Relaxed point defects in MgZr6Sn (P-6m2)

Each is one defect in a periodic cell, named by the atoms that it adds and removes. Nearby atoms may have rearranged, and its site needn't be the most stable one. Unless it was free, the lattice is the bulk crystal's, which may come from another functional.

Si in place of one Mg atom (Mg5SiSn6Zr36), relaxed in r2SCAN:
48
Lattice="0 0 10.3344 9.4941 5.4814 0 -9.4941 5.4814 0" pbc="T T T"
Si 0 0 0
Zr -1.518 2.693 0
Zr 1.518 2.693 0
Zr -4.783 2.761 0
Zr 4.783 2.761 0
Zr -6.403 5.449 0
Zr 0 5.44 0
Zr 6.403 5.449 0
Mg -3.165 5.481 0
Mg 3.165 5.481 0
Zr -1.573 8.302 0
Zr 1.573 8.302 0
Zr -1.539 0.888 2.54
Zr 1.539 0.888 2.54
Zr 0 9.186 2.54
Sn -6.32 3.649 2.588
Sn 6.32 3.649 2.588
Zr -3.153 3.654 2.572
Sn 0 3.665 2.588
Zr 3.153 3.654 2.572
Zr -4.753 6.385 2.572
Zr -1.587 6.405 2.572
Zr 1.587 6.405 2.572
Zr 4.753 6.385 2.572
Mg 0 0 5.167
Zr -4.776 2.757 5.167
Zr -1.55 2.754 5.167
Zr 1.55 2.754 5.167
Zr 4.776 2.757 5.167
Zr -6.333 5.447 5.167
Zr 0 5.448 5.167
Zr 6.333 5.447 5.167
Mg -3.165 5.481 5.167
Mg 3.165 5.481 5.167
Zr -1.61 8.243 5.167
Zr 1.61 8.243 5.167
Sn -6.32 3.649 7.746
Sn 6.32 3.649 7.746
Sn 0 3.665 7.746
Zr -1.539 0.888 7.794
Zr 1.539 0.888 7.794
Zr -3.153 3.654 7.763
Zr 3.153 3.654 7.763
Zr -4.753 6.385 7.763
Zr -1.587 6.405 7.763
Zr 1.587 6.405 7.763
Zr 4.753 6.385 7.763
Zr 0 9.186 7.794

Si in place of one Zr atom (Mg6SiSn6Zr35), relaxed in r2SCAN:
48
Lattice="0 0 10.3344 9.4941 5.4814 0 -9.4941 5.4814 0" pbc="T T T"
Mg 0.031 0.024 0.02
Zr -1.589 2.774 0.006
Zr 1.525 2.774 0.012
Mg 3.16 5.443 0.02
Zr -0.032 5.471 0.006
Zr -6.234 5.443 0.081
Zr -4.666 8.159 0.081
Zr -1.563 0.96 2.584
Zr 3.187 3.561 2.584
Sn -0.066 3.692 2.584
Sn 6.391 3.723 2.584
Zr -3.314 3.77 2.584
Zr -7.82 6.422 2.584
Si -4.769 6.407 2.584
Zr 1.552 6.355 2.584
Zr 4.745 6.357 2.584
Zr -1.757 6.467 2.584
Sn 3.136 9.048 2.584
Zr 0.032 9.157 2.584
Mg 0.031 0.024 5.147
Zr -6.234 5.443 5.086
Mg 3.16 5.443 5.147
Zr -4.666 8.159 5.086
Zr -1.589 2.774 5.161
Zr 1.525 2.774 5.155
Zr 6.326 5.417 5.169
Mg -3.169 5.484 5.173
Zr -0.032 5.471 5.161
Zr 4.711 8.162 5.186
Zr -1.548 8.283 5.186
Zr 1.637 8.257 5.169
Zr 1.586 0.916 7.751
Sn -6.325 3.681 7.751
Zr -3.166 3.651 7.751
Sn -0.009 3.66 7.751
Zr 3.165 3.65 7.751
Zr -4.753 6.398 7.751
Zr -1.581 6.398 7.751
Zr 1.583 6.396 7.751
Zr 4.715 6.373 7.751
Zr 7.911 6.394 7.751
Sn -3.185 9.119 7.751
Zr 0.003 9.174 7.751
Zr 6.326 5.417 10.333
Mg -3.169 5.484 10.328
Zr 4.711 8.162 10.316
Zr -1.548 8.283 10.316
Zr 1.637 8.257 10.333

Si in place of one Sn atom (Mg6SiSn5Zr36), relaxed in r2SCAN:
48
Lattice="0 0 10.3344 9.4941 5.4814 0 -9.4941 5.4814 0" pbc="T T T"
Zr -4.768 2.767 0.008
Zr -1.518 2.778 0.043
Zr 1.518 2.778 0.043
Zr 4.768 2.767 0.008
Zr 0 5.407 0.043
Zr -6.342 5.45 0.008
Zr 6.342 5.45 0.008
Zr -1.615 8.227 0.008
Zr 1.615 8.227 0.008
Zr -1.543 0.964 2.584
Zr 1.543 0.964 2.584
Sn -6.329 3.654 2.584
Zr -3.102 3.663 2.584
Si 0 3.654 2.584
Zr 3.102 3.663 2.584
Sn 6.329 3.654 2.584
Zr -1.558 6.336 2.584
Zr 1.558 6.336 2.584
Zr -4.732 6.386 2.584
Zr 4.732 6.386 2.584
Zr 0 9.153 2.584
Zr -1.518 2.778 5.124
Zr 1.518 2.778 5.124
Zr 0 5.407 5.124
Zr -4.768 2.767 5.159
Zr 4.768 2.767 5.159
Zr -6.342 5.45 5.159
Mg -3.169 5.484 5.169
Mg 3.169 5.484 5.169
Zr 6.342 5.45 5.159
Zr -1.615 8.227 5.159
Zr 1.615 8.227 5.159
Mg 0 10.957 5.169
Zr -1.576 0.916 7.751
Zr 1.576 0.916 7.751
Sn -6.329 3.654 7.751
Zr -3.159 3.659 7.751
Sn 0 3.654 7.751
Zr 3.159 3.659 7.751
Sn 6.329 3.654 7.751
Zr -4.742 6.392 7.751
Zr -1.584 6.388 7.751
Zr 1.584 6.388 7.751
Zr 4.742 6.392 7.751
Zr 0 9.142 7.751
Mg -3.169 5.484 10.333
Mg 3.169 5.484 10.333
Mg 0 10.957 10.333
